Relaxed structures: P6/mmm MgB2(0001) on P21/m Bi2In4S9(001)

11 cells of MgB2(0001) on 2 of Bi2In4S9(001), with [5-4-10] along [010]; the film is strained by +2.0% and −4.5% in the plane and +0.5% along its normal. The learned potential PET-MAD placed the film on the substrate, for up to three pairs of terminations. DFT then relaxed up to 6 Å on each side of the interface, with the rest of the substrate held and the rest of the film rigid, and the same atoms of each slab alone.

The strained slab of P6/mmm MgB2(0001) alone (88 B and 44 Mg atoms), relaxed in r2SCAN+rVV10:
132
Lattice="7.8496 0 0 0 11.127 0 0 0 25.6" pbc="T T F"
B 4.298 0.848 6.43
B 0.339 5.204 6.43
B 7.651 1.803 6.749
B 4.696 2.535 6.738
B 7.791 3.518 6.738
B 4.836 4.25 6.749
B 7.002 6.407 6.743
B 0.87 6.805 6.714
B 1.48 8.396 6.739
B 3.159 8.783 6.739
B 3.767 10.374 6.715
B 5.484 10.773 6.743
B 0.933 0.433 6.792
B 2.63 0.545 6.758
B 5.905 1.346 6.779
B 6.582 4.707 6.779
B 2.007 5.508 6.758
B 3.704 5.62 6.792
B 4.259 7.299 6.805
B 5.943 7.795 6.801
B 6.543 9.385 6.801
B 0.379 9.88 6.805
Mg 7.031 0 8.558
Mg 1.268 2.001 8.616
Mg 6.244 3.026 8.588
Mg 3.369 4.051 8.616
Mg 5.456 6.052 8.558
Mg 2.64 7.085 8.58
Mg 7.65 8.12 8.553
Mg 4.837 9.06 8.553
Mg 1.997 10.094 8.58
Mg 4.124 0.995 8.778
Mg 0.514 5.057 8.778
B 2.889 2.37 10.347
B 1.749 3.682 10.347
B 0.746 0.345 10.387
B 2.457 0.636 10.386
B 5.755 1.367 10.385
B 7.466 1.652 10.381
B 4.613 2.674 10.378
B 0.025 3.378 10.378
B 5.022 4.399 10.381
B 6.732 4.685 10.386
B 2.181 5.416 10.386
B 3.892 5.706 10.387
B 7.159 6.425 10.354
B 1.038 6.729 10.372
B 4.311 7.432 10.375
B 6.029 7.728 10.363
B 1.455 8.444 10.372
B 3.183 8.735 10.372
B 6.459 9.451 10.363
B 0.327 9.747 10.375
B 3.599 10.449 10.372
B 5.329 10.754 10.354
Mg 4.103 1.002 12.153
Mg 1.249 2.014 12.153
Mg 6.244 3.026 12.153
Mg 3.389 4.037 12.153
Mg 0.535 5.049 12.153
Mg 5.53 6.06 12.153
Mg 2.676 7.072 12.153
Mg 7.671 8.083 12.153
Mg 4.817 9.095 12.153
Mg 1.962 10.106 12.153
Mg 6.957 11.118 12.153
B 0.769 0.329 13.908
B 2.443 0.664 13.908
B 5.765 1.341 13.908
B 7.438 1.676 13.908
B 2.91 2.352 13.908
B 4.583 2.688 13.908
B 0.056 3.364 13.908
B 1.729 3.699 13.908
B 5.051 4.375 13.908
B 6.724 4.711 13.908
B 2.197 5.387 13.908
B 3.87 5.722 13.908
B 7.192 6.398 13.908
B 1.015 6.734 13.908
B 4.337 7.41 13.908
B 6.011 7.745 13.908
B 1.483 8.421 13.908
B 3.156 8.757 13.908
B 6.478 9.433 13.908
B 0.302 9.768 13.908
B 3.624 10.444 13.908
B 5.297 10.78 13.908
Mg 4.102 1.005 15.613
Mg 1.248 2.017 15.613
Mg 6.243 3.028 15.613
Mg 3.389 4.04 15.613
Mg 0.534 5.051 15.613
Mg 5.529 6.063 15.613
Mg 2.675 7.074 15.613
Mg 7.67 8.086 15.613
Mg 4.816 9.098 15.613
Mg 1.961 10.109 15.613
Mg 6.957 11.121 15.613
B 0.768 0.329 17.357
B 2.442 0.665 17.356
B 5.764 1.341 17.357
B 7.437 1.676 17.356
B 2.909 2.352 17.357
B 4.583 2.688 17.356
B 0.055 3.364 17.357
B 1.728 3.699 17.356
B 5.05 4.375 17.357
B 6.724 4.711 17.356
B 2.196 5.387 17.357
B 3.869 5.722 17.356
B 7.191 6.398 17.357
B 1.015 6.734 17.356
B 4.336 7.41 17.357
B 6.01 7.745 17.356
B 1.482 8.421 17.357
B 3.156 8.757 17.356
B 6.477 9.433 17.357
B 0.301 9.769 17.356
B 3.623 10.444 17.357
B 5.296 10.78 17.356
Mg 4.102 1.004 19.033
Mg 1.248 2.015 19.033
Mg 6.243 3.027 19.033
Mg 3.389 4.038 19.033
Mg 0.534 5.05 19.033
Mg 5.529 6.061 19.033
Mg 2.675 7.073 19.033
Mg 7.67 8.084 19.033
Mg 4.816 9.096 19.033
Mg 1.961 10.107 19.033
Mg 6.957 11.119 19.033
